Relaxed crystal structures

TiCo6Ga (Fm-3m), relaxed in PBEsol:
{"group": "Fm-3m", "cell": {"a": 7.087}, "sites": [["Ti", "4a", 0, 0, 0], ["Ga", "4b", 0.5, 0.5, 0.5], ["Co", "24d", 0, 0.25, 0.25]]}

Mn6GaGe (I-4m2), relaxed in PBEsol:
{"group": "I-4m2", "cell": {"a": 5.219, "c": 6.983}, "sites": [["Mn", "4e", 0, 0, 0.2206], ["Mn", "8g", 0.2592, 0.2592, 0], ["Ga", "2c", 0, 0.5, 0.25], ["Ge", "2d", 0, 0.5, 0.75]]}

Fe6GaH (R-3), relaxed in PBEsol:
{"group": "R-3", "cell": {"a": 6.696, "c": 6.236}, "sites": [["Ga", "3a", 0, 0, 0], ["H", "3b", 0, 0, 0.5], ["Fe", "18f", 0.2407, 0.195, 0.3325]]}

Fe6BeGa (P4/mmm), relaxed in PBEsol:
{"group": "P4/mmm", "cell": {"a": 3.96, "c": 5.485}, "sites": [["Fe", "1a", 0, 0, 0], ["Fe", "1d", 0.5, 0.5, 0.5], ["Fe", "4i", 0, 0.5, 0.2677], ["Be", "1b", 0, 0, 0.5], ["Ga", "1c", 0.5, 0.5, 0]]}

Fe6BeGa (I41/amd), relaxed in PBEsol:
{"group": "I4_1/amd", "origin": 1, "cell": {"a": 5.525, "c": 11.243}, "sites": [["Be", "4a", 0, 0, 0], ["Ga", "4b", 0, 0, 0.5], ["Fe", "8e", 0, 0, 0.2579], ["Fe", "16f", 0.2263, 0.25, 0.125]]}
